Relaxed structures: C2/m Sr2Ru3O10(100) on Fm-3m Au(110)

3 cells of Sr2Ru3O10(100) on 9 of Au(110), with [011] along [1-10]; the film is strained by +3.3% and −4.0% in the plane and +0.0% along its normal. The learned potential PET-MAD placed the film on the substrate, for up to three pairs of terminations. DFT then relaxed up to 6 Å on each side of the interface, with the rest of the substrate held and the rest of the film rigid, and the same atoms of each slab alone.

The interface (72 Au, 90 O, 27 Ru and 18 Sr atoms), relaxed in r2SCAN+rVV10:
207
Lattice="-8.722 0 0 -2.9074 -12.3348 0 0 0 40.32" pbc="T T F"
Au -10.17 -10.282 7.166
Au -7.262 -10.282 7.166
Au -4.355 -10.282 7.166
Au -10.17 -6.171 7.166
Au -7.262 -6.171 7.166
Au -4.355 -6.171 7.166
Au -7.262 -2.059 7.166
Au -4.355 -2.059 7.166
Au -1.448 -2.059 7.166
Au -8.717 -8.227 8.425
Au -5.81 -8.227 8.425
Au -2.903 -8.227 8.425
Au -8.717 -4.115 8.425
Au -5.81 -4.115 8.425
Au -2.903 -4.115 8.425
Au -8.717 -0.004 8.425
Au -5.81 -0.004 8.425
Au -2.903 -0.004 8.425
Au -10.172 -10.28 10.009
Au -7.264 -10.28 10.009
Au -4.357 -10.28 10.009
Au -10.172 -6.169 10.009
Au -7.264 -6.169 10.009
Au -4.357 -6.169 10.009
Au -7.264 -2.057 10.009
Au -4.357 -2.057 10.009
Au -1.45 -2.057 10.009
Au -8.72 -8.223 11.423
Au -5.813 -8.223 11.423
Au -2.906 -8.223 11.423
Au -8.72 -4.111 11.423
Au -5.813 -4.111 11.423
Au -2.906 -4.111 11.423
Au -8.721 0.001 11.423
Au -5.813 0.001 11.423
Au -2.906 0.001 11.423
Au -4.378 -6.188 12.847
Au -10.175 -10.318 12.893
Au -7.275 -10.288 12.865
Au -4.354 -10.291 12.873
Au -10.144 -6.172 12.85
Au -7.267 -6.17 12.886
Au -7.273 -2.026 12.863
Au -4.386 -2.011 12.889
Au -1.447 -2.026 12.861
Au -2.862 -8.226 14.243
Au -2.928 -4.105 14.197
Au -5.837 -12.29 14.322
Au -8.696 -8.267 14.321
Au -8.691 -4.099 14.326
Au -5.815 -4.102 14.293
Au -8.758 -12.318 14.405
Au -5.838 -8.242 14.354
Au -0.03 -0.011 14.43
Au -4.397 -6.197 15.704
Au -10.071 -6.137 15.714
Au -1.577 -2.05 15.715
Au -7.233 -10.31 15.806
Au -4.279 -10.197 15.778
Au -7.253 -2.092 15.753
Au -10.247 -10.359 15.882
Au -7.27 -6.227 15.89
Au -4.369 -1.963 15.862
Au -2.818 -8.042 16.991
Au -2.949 -4.215 16.952
Au -5.813 -4.141 17.018
Au -5.731 -12.141 17.132
Au -8.646 -8.419 17.093
Au -8.887 -4.005 17.148
Au -8.84 -12.293 17.259
Au -5.683 -8.208 17.268
Au -8.685 -0.869 17.601
O -4.365 -12.268 18.768
O -9.461 -8.044 18.969
Sr -2.729 -10.313 19.119
O -5.618 -3.955 19.066
O -6.701 -10.547 19.192
O -2.816 -6.445 19.197
Sr -7.556 -6.119 19.227
Sr -3.742 -2.092 19.187
O -4.735 -8.545 19.311
O -7.564 -2.352 19.32
O -9.452 -4.395 19.372
O -5.63 -0.344 19.38
O -9.21 -10.277 20.429
O -1.456 -2.035 20.441
O -5.346 -6.167 20.502
O -11.193 -12.304 20.598
Ru -7.613 -11.373 20.645
Ru -5.924 -9.527 20.63
O -7.332 -8.218 20.573
Ru -3.746 -7.28 20.633
Ru -2.017 -5.412 20.639
O -3.447 -4.105 20.58
Ru -8.573 -3.147 20.726
Ru -6.858 -1.303 20.746
Ru -9.237 -8.419 20.833
O -4.422 -10.712 20.903
O -2.438 -8.711 20.93
Ru -5.343 -4.308 20.915
O -3.325 -0.418 20.868
O -9.231 -6.518 21.015
Ru -1.429 -0.234 21.009
O -7.274 -4.572 21.072
O -5.304 -2.393 21.112
O -4.942 -8.314 21.776
O -1.117 -4.159 21.813
O -5.901 -0.028 21.838
O -6.843 -10.382 22.126
O -2.978 -6.28 22.111
O -7.837 -2.123 22.218
Sr -10.657 -10.743 22.607
O -9.133 -8.565 22.639
Sr -6.87 -6.721 22.617
Sr -3.031 -2.634 22.628
O -5.205 -4.466 22.7
O -1.329 -0.415 22.757
Sr -5.653 -11.253 24.227
O -3.391 -9.438 24.232
Sr -1.777 -7.141 24.227
O -8.237 -5.326 24.232
Sr -6.622 -3.03 24.227
O -4.361 -1.215 24.232
O -9.596 -11.608 24.644
O -5.719 -7.496 24.644
O -1.843 -3.384 24.644
O -7.602 -9.578 24.887
O -3.725 -5.466 24.887
O -8.571 -1.355 24.887
O -3.319 -11.387 25.958
O -10.142 -9.276 25.96
O -8.165 -7.276 25.958
O -6.265 -5.164 25.96
O -4.288 -3.164 25.958
O -2.389 -1.052 25.96
Ru -8.73 -10.589 26.069
Ru -3.325 -9.514 26.076
Ru -6.642 -8.424 26.083
Ru -4.854 -6.477 26.069
Ru -8.171 -5.402 26.076
Ru -2.765 -4.312 26.083
Ru -0.977 -2.366 26.069
Ru -4.295 -1.291 26.076
Ru -7.611 -0.2 26.083
O -7.232 -11.756 26.191
O -5.234 -9.745 26.192
O -3.355 -7.644 26.191
O -1.358 -5.633 26.192
O -8.201 -3.533 26.191
O -6.203 -1.522 26.192
O -7.771 -9.438 27.265
O -3.894 -5.326 27.265
O -8.74 -1.215 27.265
O -9.663 -11.517 27.509
O -5.786 -7.406 27.509
O -1.91 -3.294 27.509
Sr -4.885 -11.882 27.926
O -3.262 -9.584 27.92
Sr -9.731 -7.771 27.926
O -8.107 -5.472 27.92
Sr -5.854 -3.659 27.926
O -4.231 -1.361 27.92
Sr -4.627 -8.224 29.541
Sr -9.473 -4.112 29.541
Sr -5.596 -0.001 29.541
O -6.252 -10.45 29.582
O -2.376 -6.339 29.582
O -7.221 -2.227 29.582
O -8.492 -8.637 29.97
O -4.616 -4.526 29.97
O -0.739 -0.414 29.97
O -10.393 -10.73 30.285
O -6.517 -6.618 30.285
O -2.64 -2.507 30.285
O -4.238 -10.33 31.125
O -2.326 -8.385 31.073
O -9.084 -6.218 31.125
O -7.171 -4.273 31.073
O -5.207 -2.106 31.125
O -3.295 -0.162 31.073
Ru -2.898 -11.679 31.426
Ru -6.193 -10.582 31.387
Ru -9.496 -9.468 31.422
Ru -7.743 -7.568 31.426
Ru -2.316 -6.47 31.387
Ru -5.62 -5.356 31.422
Ru -3.867 -3.456 31.426
Ru -7.162 -2.358 31.387
Ru -1.743 -1.245 31.422
O -8.079 -10.814 31.62
O -4.203 -6.703 31.62
O -9.048 -2.591 31.62
O -6.198 -8.725 31.682
O -2.322 -4.613 31.682
O -7.168 -0.502 31.682
O -10.689 -10.455 32.659
O -6.812 -6.344 32.659
O -2.936 -2.232 32.659
O -8.745 -8.409 32.834
O -4.869 -4.298 32.834
O -0.992 -0.186 32.834
Sr -3.886 -8.82 32.982
Sr -8.732 -4.709 32.982
Sr -4.855 -0.597 32.982
O -5.843 -10.91 33.103
O -1.966 -6.799 33.103
O -6.812 -2.687 33.103

The strained slab of C2/m Sr2Ru3O10(100) alone (90 O, 27 Ru and 18 Sr atoms), relaxed in r2SCAN+rVV10:
135
Lattice="-8.722 0 0 -2.9074 -12.3348 0 0 0 28" pbc="T T F"
O -4.611 -12.244 6.975
O -9.457 -8.132 6.975
O -5.58 -4.02 6.975
Sr -2.796 -10.298 7.103
Sr -7.642 -6.186 7.103
Sr -3.765 -2.074 7.103
O -6.626 -10.622 7.232
O -2.75 -6.51 7.232
O -7.596 -2.399 7.232
O -4.665 -8.585 7.421
O -9.511 -4.473 7.42
O -5.635 -0.362 7.422
O -9.237 -10.37 8.424
O -5.36 -6.258 8.424
O -1.484 -2.147 8.424
O -7.297 -8.267 8.508
O -3.421 -4.156 8.508
O -8.266 -0.044 8.508
Ru -7.595 -11.444 8.636
Ru -5.852 -9.551 8.643
Ru -3.718 -7.332 8.635
Ru -1.975 -5.439 8.643
Ru -8.565 -3.221 8.636
Ru -6.822 -1.328 8.643
Ru -9.203 -8.505 8.71
Ru -5.326 -4.393 8.711
Ru -1.45 -0.281 8.711
O -2.424 -8.777 8.915
O -7.269 -4.665 8.915
O -3.393 -0.554 8.915
O -4.369 -10.69 9.003
O -9.214 -6.578 9.003
O -5.338 -2.466 9.003
O -4.952 -8.309 9.799
O -1.076 -4.198 9.8
O -5.922 -0.086 9.798
O -6.856 -10.422 10.093
O -2.98 -6.311 10.093
O -7.826 -2.2 10.093
Sr -10.762 -10.832 10.525
O -9.122 -8.594 10.525
Sr -6.886 -6.721 10.525
O -5.245 -4.482 10.525
Sr -3.009 -2.609 10.525
O -1.369 -0.37 10.525
Sr -5.629 -11.264 12.147
Sr -1.752 -7.153 12.147
Sr -6.598 -3.041 12.147
O -3.367 -9.449 12.152
O -8.212 -5.338 12.152
O -4.336 -1.226 12.152
O -9.571 -11.619 12.564
O -5.695 -7.508 12.564
O -1.818 -3.396 12.564
O -7.577 -9.59 12.807
O -3.701 -5.478 12.807
O -8.546 -1.366 12.807
O -3.294 -11.399 13.879
O -10.117 -9.287 13.88
O -8.14 -7.287 13.879
O -6.241 -5.176 13.88
O -4.264 -3.176 13.879
O -2.364 -1.064 13.88
Ru -8.706 -10.601 13.989
Ru -3.301 -9.526 13.996
Ru -6.617 -8.435 14.003
Ru -4.829 -6.489 13.989
Ru -8.147 -5.414 13.996
Ru -2.741 -4.324 14.003
Ru -0.953 -2.377 13.989
Ru -4.27 -1.302 13.996
Ru -7.586 -0.212 14.003
O -7.207 -11.767 14.111
O -5.21 -9.756 14.112
O -3.331 -7.656 14.111
O -1.333 -5.645 14.112
O -8.176 -3.544 14.111
O -6.179 -1.533 14.112
O -7.746 -9.449 15.185
O -3.87 -5.338 15.185
O -8.715 -1.226 15.185
O -9.638 -11.529 15.43
O -5.762 -7.417 15.43
O -1.885 -3.306 15.43
Sr -4.861 -11.894 15.846
O -3.237 -9.595 15.84
Sr -9.706 -7.782 15.846
O -8.083 -5.484 15.84
Sr -5.83 -3.671 15.846
O -4.206 -1.372 15.84
O -6.228 -10.462 17.502
Sr -4.603 -8.236 17.461
O -2.351 -6.35 17.502
Sr -9.448 -4.124 17.461
O -7.197 -2.239 17.502
Sr -5.572 -0.012 17.461
O -8.467 -8.649 17.89
O -4.591 -4.537 17.89
O -0.715 -0.425 17.89
O -10.369 -10.742 18.205
O -6.492 -6.63 18.205
O -2.616 -2.518 18.205
O -4.214 -10.341 19.045
O -2.301 -8.396 18.993
O -9.059 -6.229 19.045
O -7.147 -4.285 18.993
O -5.183 -2.118 19.045
O -3.271 -0.173 18.993
Ru -2.873 -11.691 19.346
Ru -6.168 -10.593 19.307
Ru -9.472 -9.48 19.342
Ru -7.719 -7.579 19.346
Ru -2.292 -6.481 19.307
Ru -5.595 -5.368 19.342
Ru -3.842 -3.468 19.346
Ru -7.137 -2.37 19.307
Ru -1.719 -1.256 19.342
O -8.055 -10.826 19.54
O -4.178 -6.714 19.54
O -9.024 -2.603 19.54
O -6.174 -8.736 19.603
O -2.298 -4.625 19.603
O -7.143 -0.513 19.603
O -10.664 -10.467 20.579
O -6.788 -6.355 20.579
O -2.911 -2.244 20.579
O -8.721 -8.421 20.754
O -4.844 -4.309 20.754
O -0.968 -0.198 20.754
Sr -3.862 -8.832 20.902
Sr -8.707 -4.72 20.902
Sr -4.831 -0.609 20.902
O -5.818 -10.922 21.023
O -1.942 -6.81 21.023
O -6.787 -2.699 21.023
